Relaxed structures: P42/nmc HfO2(001) on Fm-3m K2PtCl6(100)

4 cells of HfO2(001) on 1 of K2PtCl6(100), with [010] along [011]; the film is strained by −4.2% and −4.2% in the plane and +2.5% along its normal. The learned potential PET-MAD placed the film on the substrate, for up to three pairs of terminations. DFT then relaxed up to 6 Å on each side of the interface, with the rest of the substrate held and the rest of the film rigid, and the same atoms of each slab alone.

The interface (24 Cl, 28 Hf, 8 K, 56 O and 4 Pt atoms), relaxed in r2SCAN+rVV10:
120
Lattice="6.8319 0 0 0 6.8319 0 0 0 53.76" pbc="T T F"
Cl 3.388 3.41 7.274
K 3.358 6.827 7.735
Cl 5.075 1.769 9.638
Pt 3.417 3.411 9.627
Cl 5.064 5.064 9.639
Cl 1.765 1.764 9.687
Cl 1.751 5.043 9.677
Cl 3.441 3.414 11.952
K 0.003 3.412 12.058
K 3.419 6.827 12.136
Cl 6.825 6.83 12.182
Pt 0 0 14.515
Cl 1.645 1.645 14.515
Cl 5.187 1.645 14.515
Cl 1.645 5.187 14.515
Cl 5.187 5.187 14.515
Cl 0 0 16.841
K 3.416 0 16.93
K 0 3.416 16.93
Cl 3.416 3.416 17.019
Cl 1.771 1.771 19.346
Cl 5.061 1.771 19.346
Pt 3.416 3.416 19.346
Cl 1.771 5.061 19.346
Cl 5.061 5.061 19.346
Cl 3.433 3.402 21.669
K 3.419 0.014 21.801
K 6.809 3.43 21.752
Cl 6.739 0.082 21.88
Cl 1.65 5.189 24.012
Cl 1.681 1.612 24.143
Cl 5.189 5.179 24.183
Pt 6.83 6.825 24.188
Cl 5.206 1.653 24.328
K 0.319 3.452 26.181
Cl 0.083 6.695 26.529
O 5.62 3.079 28.351
O 2.133 4.765 28.362
O 1.137 1.626 28.611
O 4.475 6.251 28.613
Hf 5.679 1.154 29.014
Hf 2.266 6.681 29.02
O 3.607 1.541 29.506
Hf 2.102 3.15 29.489
Hf 5.49 4.723 29.456
O 0.164 6.332 29.529
O 0.444 3.899 30.584
O 3.874 3.956 30.572
O 5.758 1.692 30.97
O 2.328 6.155 30.97
O 2.021 2.065 31.326
O 5.417 5.789 31.311
Hf 3.939 2.134 31.844
Hf 0.5 5.718 31.837
Hf 0.344 2.368 32.316
Hf 3.752 5.49 32.321
O 0.227 0.387 33.105
O 3.644 0.635 33.105
O 3.604 3.659 33.163
O 0.187 4.197 33.169
O 5.526 2.235 33.695
O 2.112 5.62 33.701
O 1.629 2.229 33.942
O 5.045 5.627 33.939
Hf 2.128 0.512 34.817
Hf 5.544 0.512 34.817
Hf 2.128 3.928 34.817
Hf 5.544 3.928 34.817
O 0.42 0.509 35.891
O 3.836 0.509 35.891
O 0.42 3.925 35.891
O 3.836 3.925 35.891
O 2.127 2.218 36.385
O 5.543 2.218 36.385
O 2.127 5.634 36.385
O 5.543 5.634 36.385
Hf 0.42 2.218 37.458
Hf 3.835 2.218 37.458
Hf 0.42 5.634 37.458
Hf 3.835 5.634 37.458
O 0.42 0.51 38.532
O 3.836 0.51 38.532
O 0.42 3.926 38.532
O 3.836 3.926 38.532
O 2.127 2.22 39.026
O 5.543 2.22 39.026
O 2.127 5.635 39.026
O 5.543 5.635 39.026
Hf 2.128 0.512 40.099
Hf 5.544 0.512 40.099
Hf 2.128 3.928 40.099
Hf 5.544 3.928 40.099
O 0.42 0.51 41.154
O 3.836 0.51 41.154
O 0.42 3.926 41.154
O 3.836 3.926 41.154
O 2.128 2.218 41.722
O 5.544 2.218 41.722
O 2.128 5.634 41.722
O 5.544 5.634 41.722
Hf 0.419 2.215 42.768
Hf 3.835 2.215 42.768
Hf 0.419 5.631 42.768
Hf 3.835 5.631 42.768
O 0.435 0.508 43.794
O 3.852 0.508 43.794
O 0.435 3.924 43.794
O 3.852 3.924 43.794
O 2.144 2.216 44.473
O 5.56 2.216 44.473
O 2.144 5.632 44.473
O 5.56 5.632 44.473
Hf 2.141 0.508 45.474
Hf 5.557 0.508 45.474
Hf 2.141 3.924 45.474
Hf 5.557 3.924 45.474
O 0.434 0.511 46.482
O 3.85 0.511 46.482
O 0.434 3.927 46.482
O 3.85 3.927 46.482

The strained slab of P42/nmc HfO2(001) alone (28 Hf and 56 O atoms), relaxed in r2SCAN+rVV10:
84
Lattice="6.8319 0 0 0 6.8319 0 0 0 32" pbc="T T F"
O 1.911 1.147 6.881
O 2.263 4.562 6.884
O 4.709 2.344 7.169
O 6.295 5.764 7.164
Hf 2.447 2.833 7.796
Hf 1.733 6.251 7.797
Hf 5.444 0.643 8.036
Hf 5.564 4.062 8.03
O 0.404 3.143 8.472
O 3.765 6.562 8.471
O 0.352 0.313 9.139
O 3.833 3.728 9.141
O 2.27 1.881 9.693
O 1.907 5.291 9.7
O 5.374 1.754 9.78
O 5.632 5.189 9.764
Hf 0.445 2.133 10.46
Hf 3.736 5.552 10.459
Hf 3.809 2.303 10.927
Hf 0.363 5.719 10.926
O 3.769 0.343 11.646
O 0.36 3.758 11.641
O 0.376 0.693 11.849
O 3.785 4.11 11.848
O 2.271 2.221 12.397
O 5.278 2.218 12.44
O 1.874 5.631 12.414
O 5.699 5.638 12.423
Hf 2.111 0.509 13.433
Hf 5.527 0.509 13.433
Hf 2.111 3.925 13.433
Hf 5.527 3.925 13.433
O 0.403 0.506 14.506
O 3.819 0.506 14.506
O 0.403 3.922 14.506
O 3.819 3.922 14.506
O 2.111 2.215 15.001
O 5.527 2.215 15.001
O 2.111 5.631 15.001
O 5.527 5.631 15.001
Hf 0.403 2.215 16.074
Hf 3.819 2.215 16.074
Hf 0.403 5.631 16.074
Hf 3.819 5.631 16.074
O 0.404 0.507 17.148
O 3.82 0.507 17.148
O 0.404 3.923 17.148
O 3.82 3.923 17.148
O 2.11 2.216 17.642
O 5.526 2.216 17.642
O 2.11 5.632 17.642
O 5.526 5.632 17.642
Hf 2.111 0.509 18.715
Hf 5.527 0.509 18.715
Hf 2.111 3.925 18.715
Hf 5.527 3.925 18.715
O 0.403 0.507 19.77
O 3.819 0.507 19.77
O 0.403 3.923 19.77
O 3.819 3.923 19.77
O 2.111 2.215 20.338
O 5.528 2.215 20.338
O 2.111 5.631 20.338
O 5.528 5.631 20.338
Hf 0.402 2.212 21.384
Hf 3.818 2.212 21.384
Hf 0.402 5.628 21.384
Hf 3.818 5.628 21.384
O 0.419 0.505 22.41
O 3.835 0.505 22.41
O 0.419 3.921 22.41
O 3.835 3.921 22.41
O 2.127 2.213 23.089
O 5.543 2.213 23.089
O 2.127 5.629 23.089
O 5.543 5.629 23.089
Hf 2.124 0.505 24.089
Hf 5.54 0.505 24.089
Hf 2.124 3.921 24.089
Hf 5.54 3.921 24.089
O 0.417 0.508 25.097
O 3.833 0.508 25.097
O 0.417 3.924 25.097
O 3.833 3.924 25.097
